Relaxed structures from a DFT study of interstitial H near the interface of Hf0.5Zr0.5O2/SiO2 on Si(001)

They can include metastable forms and reference structures, such as a clean host or a free molecule. Learned potentials proposed many of the starting structures, and made any amorphous part.

A periodic cell (H5Hf17O130Si122Zr16, net moment 1 μB), relaxed in r2SCAN:
290
Lattice="10.8885 0 0 0 10.8885 0 1.0861 -0.355 38.0228" pbc="T T T"
O 2.861 2.719 0.123
O 8.321 8.098 0.193
Si 4.03 3.853 0.31
Si 9.456 9.261 0.277
Si 1.606 1.721 0.444
Si 2.003 7.058 0.438
Si 4.109 9.384 0.444
Si 7.199 6.964 0.514
Si 7.5 1.795 0.584
Si 9.177 3.571 0.622
Si 2.833 0.047 1.641
Si 0.233 8.154 1.576
Si 8.479 0.015 1.723
Si 5.673 2.783 1.674
Si 8.307 5.38 1.814
Si 3.028 5.453 1.751
Si 5.637 8.19 1.763
Si 0.104 2.759 1.863
Si 4.272 1.38 3.001
Si 9.779 6.79 3.022
Si 1.53 9.533 3.027
Si 1.555 4.15 3.095
Si 7.035 9.57 3.067
Si 9.783 1.289 3.205
Si 6.925 4.104 3.181
Si 4.345 6.802 3.152
Si 5.631 0.025 4.402
Si 2.927 2.736 4.399
Si 2.911 8.186 4.406
Si 8.402 8.164 4.39
Si 8.349 2.701 4.452
Si 0.212 5.487 4.462
Si 0.254 10.837 4.514
Si 5.645 5.466 4.556
Si 1.605 1.37 5.811
Si 6.983 1.361 5.801
Si 4.25 4.078 5.823
Si 9.73 4.085 5.793
Si 1.568 6.842 5.803
Si 7.057 6.835 5.827
Si 4.285 9.54 5.782
Si 9.735 9.494 5.816
Si 8.361 -0.007 7.132
Si 2.951 0.015 7.178
Si 0.212 2.726 7.151
Si 5.637 2.726 7.155
Si 8.392 5.446 7.181
Si 2.909 5.468 7.154
Si 0.205 8.155 7.182
Si 5.661 8.189 7.157
Si 4.314 1.377 8.543
Si 9.716 1.357 8.495
Si 1.56 4.112 8.513
Si 6.999 4.079 8.517
Si 4.293 6.806 8.512
Si 1.57 9.524 8.519
Si 7.027 9.544 8.525
Si 9.743 6.803 8.557
Si 11.056 -0.025 9.848
Si 5.693 0.022 9.889
Si 8.347 2.703 9.87
Si 2.954 2.781 9.856
Si 5.648 5.443 9.88
Si 11.096 5.439 9.906
Si 2.95 8.176 9.876
Si 8.367 8.173 9.898
Si 1.562 1.375 11.095
Si 9.682 4.078 11.219
Si 1.585 6.817 11.239
Si 6.989 6.811 11.245
Si 4.352 9.532 11.218
Si 7.028 1.356 11.309
Si 4.317 4.101 11.294
Si 9.706 9.533 11.289
Si 2.965 0.08 12.425
Si 11.061 2.65 12.456
Si 2.965 5.512 12.626
Si 8.337 5.454 12.6
Si 11.11 8.17 12.602
Si 8.33 -0.042 12.719
Si 5.679 2.726 12.681
Si 5.679 8.179 12.652
Si 1.531 4.036 13.732
Si 1.667 9.603 13.776
Si 4.28 1.305 13.952
Si 9.786 1.319 13.956
Si 9.733 6.809 13.954
Si 7.011 4.116 14.061
Si 4.252 6.918 14.069
Si 7.002 9.478 14.178
Si 2.628 2.513 15.087
Si 10.941 5.178 15.096
Si 0.559 0.18 15.198
Si 8.73 2.963 15.219
Si 5.845 5.766 15.338
Si 3.279 8.77 15.251
Si 5.095 10.397 15.266
Si 8.241 7.842 15.481
O 1.569 1.391 15.634
O 9.849 4.079 15.705
O 7.059 6.762 15.792
H 0.851 5.808 16.171
O 3.067 3.326 16.424
O 8.184 2.185 16.55
O 11.208 10.251 16.603
H 5.371 -0.055 16.665
O 5.091 5.428 16.744
O 2.494 8.65 16.719
O 8.918 8.103 16.963
Si 1.291 9.36 17.574
O 6.492 3.595 17.89
Si 7.857 2.735 18.038
Si 2.595 3.373 17.973
O 10.033 5.913 17.984
O 1.071 3.971 18.084
Si 5.307 4.665 18.145
Si 9.788 7.503 18.206
O 11.227 8.241 18.252
O 9.23 3.476 18.534
O 2.682 1.888 18.581
O 3.828 4.202 18.658
Si 10.508 4.502 18.65
O 1.976 10.252 18.738
O 7.411 1.544 19.008
O 5.923 5.593 19.32
Si 2.084 0.761 19.559
O 8.995 7.727 19.633
O 0.584 1.28 19.924
O 6.655 10.091 19.987
O 10.747 4.777 20.218
Si 7.53 0.557 20.27
O 9.133 0.27 20.404
Si 6.375 5.22 20.832
O 2.953 0.602 20.906
Si 10.379 1.037 21.063
O 7.831 4.585 21.093
Si 9.206 8.012 21.222
Hf 5.995 8.822 21.327
O 5.298 4.168 21.477
O 6.36 6.691 21.533
O 10.4 8.971 21.529
O 7.113 1.204 21.679
O 3.273 5.758 21.722
Zr 9.735 4.488 21.833
O 10.022 2.425 21.896
O 4.141 8.245 21.929
O 7.87 8.605 22.044
O 9.352 6.624 22.108
O 2.862 3.152 22.211
Si 3.91 4.366 22.248
O 1.545 7.674 22.186
O 10.996 0.288 22.367
Si 3.019 7.186 22.417
O 5.418 10.279 22.597
Hf 3.169 1.059 22.827
Zr 0.68 9.232 23.129
O 11.307 4.808 23.176
O 2.562 9.978 23.295
Zr 7.59 6.655 23.366
Hf 6.599 0.855 23.568
O 4.941 1.963 23.578
O 1.589 1.824 23.775
O 3.856 4.588 23.912
O 6.459 5.025 23.868
Hf 10.429 1.561 23.966
O 8.414 1.988 24.033
O 8.856 4.882 23.969
O 3.334 7.204 24.091
O 5.876 7.621 24.091
Hf 1.854 3.834 24.215
Zr 4.425 9.213 24.16
O 11.464 7.845 24.711
Zr 10.428 6.026 24.785
O 8.723 7.471 24.843
O 10.617 10.652 24.794
O 6.254 10.151 24.923
Hf 5.043 5.945 25.034
O 3.727 0.332 25.057
Zr 7.498 3.616 25.068
O 10.973 3.102 25.292
O 1.39 5.494 25.509
O 6.582 1.684 25.584
Zr 4.508 2.207 25.757
O 2.663 3.06 25.983
O 5.586 4.06 26.023
Hf 2.131 7.351 26.054
O 3.705 8.769 26.084
O 6.695 6.305 26.38
O 3.751 6.059 26.561
O 8.621 9.754 26.6
O 9.784 6.009 26.675
Zr 6.796 -0.235 26.806
Hf 8.295 7.6 26.843
Hf 10.52 10.459 26.832
O 1.441 0.811 26.94
O 1.242 9.134 26.93
Zr 3.036 10.513 26.942
O 7.996 3.757 26.975
O 9.925 1.491 27.112
Hf 0.901 2.747 27.178
O 4.763 0.838 27.421
O 6.514 8.801 27.642
Zr 6.483 4.923 27.942
O 1.859 6.869 28.098
O 9.944 7.924 28.137
O 7.299 1.129 28.262
O 10.378 3.933 28.287
O 2.194 3.78 28.425
Hf 8.866 2.516 28.454
Zr 3.354 5.471 28.492
O 4.847 3.705 28.56
O 8.011 6.173 28.62
Hf 9.943 5.874 28.828
O 5.179 6.418 28.918
O 2.756 9.683 28.947
O 10.589 10.342 28.948
Zr 11.703 8.52 29.049
Zr 5.591 1.872 29.225
O 0.891 1.858 29.465
O 7.269 3.466 29.473
Hf 5.754 8.331 29.453
O 5.389 10.447 29.756
O 3.705 1.477 29.949
O 11.065 6.938 30.233
Hf 2.338 2.929 30.262
O 9.235 1.894 30.368
O 2.888 5.158 30.456
O 7.348 8.185 30.476
Hf 3.575 10.346 30.58
Zr 10.852 0.487 30.673
O 9.519 4.694 30.848
O 4.382 8.444 30.991
O 0.904 9.37 30.995
O 5.811 2.526 31.333
Zr 7.89 3.251 31.472
O 1.965 0.872 31.71
O 1.042 3.716 31.701
Si 7.676 8.416 32.033
Si 10.564 4.515 32.052
O 3.475 3.394 32.172
O 7.047 4.963 32.17
Hf 11.124 7.884 32.221
O 9.135 7.855 32.314
O 9.841 0.106 32.399
Zr 2.51 5.242 32.388
O 2.374 7.258 32.41
O 7.423 9.965 32.401
Si 4.819 2.629 32.611
O 7.768 1.725 32.739
O 11.246 5.817 32.737
O 3.245 9.864 32.8
O 6.464 7.615 32.877
Si 8.363 0.258 33.025
Hf 4.088 7.995 33.023
Si 2.765 0.497 33.089
O 4.263 1.166 33.058
O 4.697 5.961 33.054
O 9.777 3.593 33.17
Si 6.352 5.954 33.199
O 5.406 3.366 33.957
O 11.155 8.754 34.016
O 1.947 0.78 34.425
O 8.196 0.072 34.649
O 2.49 5.192 34.616
O 7.161 5.847 34.614
Si 9.957 3.443 34.825
O 3.425 7.659 34.918
H 2.862 4.402 35.057
O 11.492 2.888 35.179
O 8.76 2.513 35.348
O 9.236 7.472 35.339
O 3.404 2.7 35.423
O 9.616 4.918 35.38
Si 10.72 8.167 35.44
Si 5.094 2.835 35.48
O 6.152 1.594 35.627
Si 1.923 1.942 35.552
Si 8.462 6.066 35.577
Si 2.452 6.573 35.598
Si 7.772 1.254 35.662
O 11.804 6.995 35.765
O 5.413 3.845 36.717
O 10.806 9.224 36.697
O 1.889 1.245 37.005
O 2.846 5.934 37.027
O 7.849 5.998 37.078
O 8.12 0.8 37.16
H 5.833 9.595 37.247
H 10.739 3.644 37.312
O 4.106 7.894 37.99

A periodic cell (H5Hf17O130Si122Zr16, net moment 1 μB), relaxed in r2SCAN:
290
Lattice="10.8885 0 0 0 10.8885 0 1.0861 -0.355 38.0228" pbc="T T T"
O 2.88 2.716 0.14
O 8.372 8.127 0.206
Si 4.056 3.847 0.289
Si 9.533 9.266 0.279
Si 1.617 1.723 0.432
Si 2.05 7.048 0.372
Si 4.147 9.391 0.427
Si 7.263 6.984 0.536
Si 7.542 1.798 0.575
Si 9.219 3.577 0.617
Si 2.863 0.048 1.625
Si 0.294 8.138 1.562
Si 8.53 0.022 1.714
Si 5.708 2.783 1.659
Si 3.062 5.459 1.722
Si 8.357 5.384 1.823
Si 5.675 8.202 1.757
Si 0.136 2.764 1.869
Si 4.308 1.379 2.986
Si 9.832 6.792 3.02
Si 1.573 9.528 3.016
Si 1.597 4.158 3.082
Si 4.379 6.802 3.133
Si 7.08 9.579 3.057
Si 9.818 1.294 3.207
Si 6.96 4.103 3.171
Si 5.668 0.029 4.394
Si 2.965 2.738 4.387
Si 2.953 8.186 4.4
Si 8.443 8.167 4.381
Si 8.382 2.704 4.453
Si 0.256 5.487 4.461
Si 5.678 5.467 4.544
Si 0.291 10.834 4.505
Si 1.641 1.372 5.8
Si 7.015 1.363 5.798
Si 4.285 4.081 5.815
Si 9.767 4.089 5.789
Si 1.607 6.845 5.801
Si 7.092 6.837 5.815
Si 4.324 9.542 5.775
Si 9.77 9.498 5.811
Si 8.394 -0.005 7.129
Si 0.246 2.725 7.146
Si 2.985 0.017 7.171
Si 5.668 2.73 7.153
Si 8.425 5.449 7.175
Si 2.945 5.469 7.152
Si 0.239 8.158 7.179
Si 5.697 8.19 7.152
Si 4.345 1.379 8.539
Si 9.748 1.359 8.493
Si 1.592 4.113 8.509
Si 7.03 4.083 8.513
Si 4.327 6.809 8.509
Si 1.602 9.529 8.514
Si 7.059 9.546 8.521
Si 9.775 6.806 8.553
Si 11.087 -0.023 9.847
Si 5.722 0.024 9.885
Si 8.377 2.705 9.868
Si 2.984 2.782 9.855
Si 5.679 5.444 9.88
Si 11.126 5.44 9.902
Si 2.981 8.179 9.872
Si 8.398 8.175 9.896
Si 1.59 1.378 11.094
Si 9.71 4.082 11.216
Si 1.613 6.819 11.235
Si 7.018 6.815 11.243
Si 4.38 9.536 11.215
Si 7.055 1.358 11.305
Si 4.346 4.104 11.292
Si 9.735 9.535 11.287
Si 2.993 0.083 12.426
Si 11.086 2.652 12.454
Si 2.991 5.514 12.623
Si 8.364 5.458 12.598
Si 5.705 8.182 12.649
Si 11.137 8.17 12.6
Si 8.356 -0.04 12.716
Si 5.705 2.727 12.679
Si 1.554 4.04 13.729
Si 1.692 9.605 13.772
Si 4.306 1.31 13.955
Si 9.809 1.322 13.952
Si 9.758 6.812 13.954
Si 7.035 4.121 14.056
Si 4.275 6.922 14.066
Si 7.024 9.481 14.175
Si 2.648 2.515 15.086
Si 10.966 5.18 15.097
Si 0.58 0.18 15.193
Si 8.751 2.966 15.214
Si 5.865 5.769 15.335
Si 3.3 8.773 15.252
Si 5.119 10.399 15.268
Si 8.261 7.845 15.478
O 1.591 1.388 15.627
O 9.873 4.079 15.7
O 7.08 6.763 15.787
H 0.876 5.808 16.172
O 3.073 3.332 16.424
O 8.196 2.19 16.54
O 11.224 10.248 16.594
H 5.399 -0.054 16.666
O 5.105 5.43 16.736
O 2.511 8.65 16.716
O 8.934 8.111 16.958
Si 1.305 9.36 17.571
O 6.495 3.592 17.881
Si 7.862 2.736 18.03
Si 2.599 3.377 17.973
O 10.041 5.916 17.974
O 1.075 3.975 18.085
Si 5.313 4.665 18.138
Si 9.799 7.505 18.204
O 11.24 8.242 18.247
O 9.232 3.481 18.527
O 2.686 1.893 18.579
Si 10.511 4.506 18.649
O 3.833 4.209 18.651
O 1.987 10.256 18.731
O 7.416 1.537 18.988
O 5.927 5.593 19.313
Si 2.086 0.765 19.558
O 9.001 7.728 19.625
O 0.582 1.279 19.913
O 6.652 10.089 19.971
O 10.741 4.786 20.215
Si 7.529 0.554 20.256
O 9.132 0.27 20.392
Si 6.366 5.221 20.83
O 2.951 0.607 20.904
Si 10.376 1.04 21.052
O 7.821 4.585 21.092
Si 9.198 8.015 21.217
Hf 5.984 8.827 21.317
O 5.287 4.172 21.472
O 6.348 6.694 21.527
O 10.39 8.975 21.525
O 7.109 1.206 21.66
O 3.264 5.758 21.724
Zr 9.726 4.493 21.83
O 10.017 2.43 21.881
O 4.13 8.246 21.926
O 7.858 8.608 22.03
O 9.339 6.628 22.103
O 2.849 3.156 22.207
O 1.534 7.674 22.184
Si 3.901 4.365 22.251
O 10.991 0.294 22.357
Si 3.007 7.187 22.416
O 5.407 10.284 22.58
Hf 3.161 1.067 22.828
Zr 0.671 9.236 23.125
O 11.294 4.815 23.172
O 2.551 9.98 23.285
Zr 7.573 6.661 23.361
Hf 6.589 0.864 23.549
O 4.939 1.976 23.556
O 1.576 1.83 23.774
O 3.845 4.583 23.915
O 6.441 5.035 23.868
Hf 10.418 1.57 23.955
O 8.402 1.999 24.016
O 8.841 4.892 23.962
O 3.322 7.203 24.09
O 5.862 7.627 24.084
Zr 4.415 9.219 24.147
Hf 1.839 3.84 24.215
O 11.454 7.854 24.709
O 10.601 -0.229 24.781
Zr 10.417 6.038 24.776
O 8.71 7.483 24.832
O 6.246 10.16 24.901
O 3.721 0.341 25.029
Hf 5.02 5.955 25.039
Zr 7.481 3.624 25.056
O 10.956 3.11 25.285
O 1.376 5.502 25.505
O 6.57 1.692 25.568
Zr 4.488 2.222 25.742
O 2.642 3.071 25.986
O 5.574 4.077 26.026
Hf 2.123 7.353 26.06
O 3.69 8.781 26.069
O 6.672 6.331 26.373
O 3.741 6.07 26.582
O 8.608 9.764 26.586
O 9.767 6.026 26.666
Zr 6.789 -0.214 26.78
Hf 8.279 7.614 26.829
Hf 10.508 10.472 26.816
O 1.421 0.823 26.925
O 1.228 9.145 26.924
Zr 3.023 10.533 26.917
O 7.979 3.78 26.963
O 9.902 1.502 27.1
Hf 0.886 2.763 27.175
O 4.744 0.841 27.411
O 6.49 8.826 27.621
Zr 6.451 4.944 27.927
O 1.841 6.889 28.104
O 9.926 7.938 28.13
O 7.282 1.14 28.243
O 10.354 3.949 28.275
Hf 8.841 2.535 28.427
O 2.164 3.818 28.422
Zr 3.343 5.499 28.547
O 4.807 3.763 28.57
O 7.99 6.19 28.607
Hf 9.92 5.889 28.812
O 5.175 6.458 28.934
O 2.747 9.702 28.934
O 10.571 10.356 28.934
Zr 11.686 8.531 29.033
Zr 5.554 1.89 29.176
O 0.866 1.881 29.435
O 7.223 3.462 29.445
Hf 5.753 8.37 29.434
O 5.373 10.483 29.749
O 3.67 1.505 29.923
Hf 2.311 2.961 30.249
O 11.042 6.949 30.23
O 9.202 1.912 30.353
O 7.377 8.26 30.428
O 2.869 5.15 30.495
Zr 10.831 0.511 30.643
Hf 3.561 10.381 30.558
O 9.44 4.7 30.815
O 4.389 8.474 30.991
O 0.893 9.385 30.977
O 5.756 2.577 31.321
Zr 7.833 3.226 31.437
O 1.926 0.886 31.689
O 0.933 3.707 31.661
Si 10.46 4.514 32.028
Si 7.689 8.47 31.986
O 3.398 3.402 32.196
O 7.099 4.985 32.172
Hf 11.122 7.912 32.203
O 9.138 7.907 32.307
O 9.825 0.118 32.369
O 2.367 7.226 32.386
O 7.399 9.993 32.406
Zr 2.299 5.182 32.453
Si 4.759 2.64 32.6
O 7.734 1.728 32.73
O 11.134 5.82 32.722
O 6.5 7.617 32.813
O 3.182 9.866 32.789
Si 8.359 0.276 33.017
O 4.228 1.148 32.992
Hf 4.019 8.054 33.007
Si 2.717 0.511 33.072
O 9.73 3.602 33.182
Si 6.574 6.012 33.236
O 4.886 5.959 33.312
O 5.379 3.355 33.944
H 4.415 5.436 34
O 11.222 8.77 34.001
O 1.909 0.77 34.413
O 2.69 5.263 34.446
O 8.248 0.091 34.642
O 7.344 5.889 34.631
Si 9.998 3.442 34.827
O 3.488 7.697 34.903
O 11.529 2.89 35.153
O 3.478 2.53 35.438
O 8.791 2.537 35.369
O 9.736 4.92 35.416
O 9.352 7.495 35.376
Si 10.846 8.17 35.438
Si 1.954 1.938 35.546
Si 5.1 2.798 35.471
Si 2.541 6.504 35.501
O 6.2 1.591 35.606
Si 8.617 6.084 35.629
Si 7.813 1.265 35.66
O 11.898 6.968 35.712
O 5.437 3.823 36.699
O 10.934 9.212 36.707
O 1.868 1.258 37.013
O 2.925 5.923 36.968
O 7.946 5.999 37.099
O 8.163 0.798 37.156
H 5.881 9.611 37.24
H 10.8 3.645 37.315
O 4.156 7.896 37.968

A periodic cell (H5Hf17O130Si122Zr16, charge -1), relaxed in r2SCAN:
290
Lattice="10.8885 0 0 0 10.8885 0 1.0861 -0.355 38.0228" pbc="T T T"
O 2.846 2.704 0.164
O 8.309 8.094 0.237
Si 4.025 3.831 0.272
Si 9.459 9.243 0.278
Si 1.581 1.703 0.402
Si 1.986 7.009 0.37
Si 4.092 9.352 0.397
Si 7.195 6.943 0.502
Si 7.517 1.779 0.557
Si 9.185 3.561 0.605
Si 2.821 0.021 1.601
Si 5.672 2.757 1.64
Si 0.239 8.12 1.552
Si 8.48 0.002 1.719
Si 3.024 5.436 1.719
Si 5.621 8.171 1.74
Si 8.306 5.36 1.805
Si 0.099 2.737 1.852
Si 4.267 1.352 2.964
Si 9.781 6.771 3.005
Si 1.528 9.508 3
Si 7.025 9.551 3.044
Si 1.558 4.131 3.069
Si 4.335 6.78 3.128
Si 9.779 1.275 3.199
Si 6.92 4.076 3.159
Si 5.623 0.006 4.383
Si 2.927 2.713 4.373
Si 8.344 2.685 4.447
Si 0.213 5.465 4.444
Si 8.397 8.146 4.371
Si 2.908 8.167 4.39
Si 5.64 5.444 4.534
Si 0.254 10.815 4.496
Si 6.975 1.34 5.787
Si 1.604 1.351 5.792
Si 4.246 4.058 5.804
Si 9.729 4.071 5.782
Si 1.564 6.823 5.788
Si 7.053 6.815 5.808
Si 4.281 9.522 5.768
Si 9.729 9.478 5.8
Si 8.357 -0.023 7.121
Si 0.212 2.708 7.139
Si 5.632 2.71 7.145
Si 2.907 5.45 7.141
Si 5.658 8.171 7.144
Si 2.948 -0.002 7.167
Si 8.389 5.431 7.17
Si 11.089 8.139 7.17
Si 9.713 1.342 8.485
Si 4.31 1.362 8.534
Si 1.557 4.096 8.503
Si 6.995 4.064 8.507
Si 4.29 6.79 8.501
Si 9.74 6.789 8.548
Si 1.565 9.51 8.508
Si 7.023 9.527 8.515
Si 11.053 -0.038 9.842
Si 5.69 0.009 9.882
Si 8.345 2.69 9.863
Si 2.951 2.767 9.852
Si 5.645 5.429 9.874
Si 11.094 5.425 9.899
Si 2.947 8.162 9.867
Si 8.364 8.159 9.893
Si 1.556 1.364 11.091
Si 9.679 4.066 11.214
Si 1.582 6.805 11.233
Si 6.985 6.798 11.24
Si 4.348 9.52 11.212
Si 7.024 1.344 11.302
Si 4.314 4.09 11.289
Si 9.703 9.521 11.283
Si 2.962 0.07 12.422
Si 11.057 2.64 12.456
Si 8.334 5.442 12.598
Si 2.963 5.502 12.623
Si 5.676 8.168 12.647
Si 11.108 8.159 12.597
Si 8.328 -0.051 12.714
Si 5.677 2.716 12.678
Si 1.528 4.028 13.731
Si 1.664 9.594 13.772
Si 4.277 1.298 13.95
Si 9.73 6.8 13.95
Si 9.78 1.311 13.956
Si 7.007 4.106 14.062
Si 4.25 6.91 14.068
Si 6.999 9.468 14.172
Si 2.626 2.509 15.091
Si 10.938 5.172 15.094
Si 0.556 0.173 15.193
Si 8.724 2.953 15.225
Si 3.276 8.765 15.249
Si 5.842 5.76 15.34
Si 5.094 10.389 15.261
Si 8.242 7.837 15.48
O 1.567 1.383 15.627
O 9.845 4.072 15.697
O 7.061 6.754 15.785
H 0.846 5.804 16.168
O 3.061 3.321 16.427
O 8.182 2.182 16.559
O 11.205 10.245 16.596
H 5.372 -0.064 16.66
O 5.088 5.428 16.744
O 2.494 8.652 16.716
O 8.918 8.106 16.957
Si 1.291 9.364 17.575
O 6.49 3.598 17.882
Si 7.856 2.742 18.049
Si 2.59 3.38 17.979
O 10.026 5.922 17.984
O 1.068 3.985 18.077
Si 5.31 4.671 18.151
Si 9.785 7.511 18.211
O 11.229 8.242 18.244
O 9.231 3.486 18.526
O 2.667 1.897 18.589
O 3.828 4.208 18.655
Si 10.507 4.513 18.66
O 1.974 10.264 18.728
O 7.409 1.556 19.021
O 5.932 5.603 19.314
Si 2.07 0.767 19.569
O 8.997 7.759 19.629
O 11.453 1.274 19.923
O 6.638 10.118 20.013
O 10.754 4.789 20.22
Si 7.513 0.583 20.301
O 9.114 0.291 20.438
Si 6.392 5.246 20.834
O 2.942 0.605 20.908
Si 10.373 1.053 21.084
O 7.845 4.596 21.075
Si 9.215 8.042 21.224
Hf 5.998 8.85 21.369
O 5.306 4.2 21.47
O 6.388 6.725 21.516
O 10.419 8.989 21.522
O 7.083 1.241 21.699
O 3.276 5.785 21.698
Zr 9.744 4.507 21.85
O 10.029 2.448 21.902
O 4.14 8.268 21.887
O 9.353 6.646 22.09
O 7.889 8.643 22.055
O 2.884 3.164 22.197
Si 3.911 4.395 22.236
O 1.553 7.696 22.188
O 10.997 0.305 22.378
Si 3.029 7.212 22.406
O 5.386 10.328 22.625
Hf 3.176 1.07 22.831
Zr 0.685 9.248 23.145
O 11.325 4.822 23.172
O 2.573 9.993 23.31
Zr 7.614 6.694 23.378
Hf 6.591 0.887 23.602
O 4.915 1.989 23.628
O 1.603 1.836 23.759
O 6.482 5.064 23.834
O 3.854 4.632 23.889
Hf 10.443 1.574 24
O 8.423 2.003 24.034
O 8.88 4.906 23.957
O 3.36 7.238 24.076
O 5.889 7.667 24.066
Hf 1.866 3.848 24.222
Zr 4.43 9.243 24.187
O 11.489 7.852 24.716
Zr 10.449 6.04 24.805
O 8.752 7.491 24.847
O 10.633 10.653 24.786
O 6.26 10.179 24.939
Hf 5.054 5.967 25.017
O 3.725 0.352 25.102
Zr 7.52 3.651 25.06
O 11.009 3.11 25.3
O 1.422 5.498 25.505
O 6.594 1.71 25.592
Zr 4.556 2.236 25.817
O 5.596 4.062 25.944
O 2.715 3.039 25.953
Hf 2.164 7.341 26.07
O 3.722 8.789 26.095
O 6.728 6.29 26.345
O 3.792 6.075 26.552
O 8.634 9.761 26.591
O 9.81 6.012 26.675
Hf 10.533 10.467 26.844
Zr 6.822 10.63 26.842
O 1.473 0.807 26.905
Hf 8.315 7.598 26.864
O 1.272 9.14 26.928
O 8.007 3.77 26.957
Zr 3.025 10.485 26.997
O 9.938 1.499 27.089
Hf 0.937 2.743 27.231
O 4.728 0.871 27.402
O 6.536 8.784 27.639
Zr 6.501 4.94 27.943
O 1.906 6.894 28.093
O 9.952 7.927 28.135
O 7.304 1.146 28.237
O 10.394 3.946 28.269
O 4.918 3.631 28.44
O 2.254 3.781 28.393
Hf 8.884 2.526 28.452
Zr 3.36 5.489 28.556
O 8.028 6.18 28.605
Hf 9.963 5.874 28.866
O 5.228 6.404 28.922
O 10.606 10.363 28.905
O 2.787 9.707 28.97
Zr 11.706 8.532 29.064
Zr 5.62 1.877 29.278
O 0.907 1.898 29.389
O 7.299 3.485 29.468
Hf 5.804 8.329 29.508
O 5.445 10.473 29.696
O 3.734 1.505 29.953
O 11.12 6.928 30.201
O 9.249 1.894 30.34
Hf 2.35 2.974 30.303
O 2.937 5.115 30.438
O 7.444 8.19 30.439
Hf 3.648 10.36 30.616
Zr 10.888 0.519 30.66
O 9.546 4.709 30.823
O 4.497 8.513 31.041
O 11.738 9.407 30.951
O 5.852 2.484 31.322
Zr 7.927 3.251 31.495
O 1.908 0.969 31.658
O 1.056 3.749 31.703
Si 10.59 4.555 32.046
Si 7.794 8.402 32.009
O 3.521 3.41 32.132
O 7.058 4.926 32.172
O 9.252 7.848 32.272
Hf 11.261 7.904 32.261
O 7.574 9.966 32.325
O 9.943 0.197 32.419
O 2.399 7.278 32.367
Si 4.81 2.576 32.579
Zr 2.567 5.297 32.554
O 3.009 9.832 32.649
O 7.811 1.718 32.737
O 11.224 5.854 32.74
O 6.609 7.581 32.831
O 4.214 1.09 32.903
Si 8.443 0.261 33.012
Si 2.688 0.474 33.029
O 9.778 3.618 33.148
O 4.762 6.018 33.103
Si 6.402 5.966 33.189
Hf 4.203 8.107 33.206
O 5.428 3.267 33.925
O 11.195 8.743 34.061
H 5.117 9.48 34.067
O 1.905 0.778 34.379
O 2.401 5.156 34.524
O 8.273 0.058 34.631
O 7.204 5.81 34.608
Si 9.989 3.441 34.802
O 3.356 7.58 34.945
O 11.502 2.874 35.171
O 8.794 2.509 35.337
O 3.486 2.506 35.428
O 9.649 4.905 35.39
O 9.242 7.468 35.359
Si 1.949 1.939 35.51
Si 5.109 2.771 35.452
Si 2.397 6.417 35.534
Si 10.745 8.128 35.465
Si 7.82 1.235 35.634
O 6.212 1.57 35.639
Si 8.492 6.048 35.566
O 11.779 6.945 35.851
O 5.419 3.793 36.698
O 10.803 9.211 36.716
O 1.854 1.252 36.986
O 2.822 5.845 37.012
O 8.183 0.773 37.138
O 7.871 5.971 37.075
H 5.831 9.566 37.214
H 10.766 3.641 37.308
O 4.097 7.853 37.971
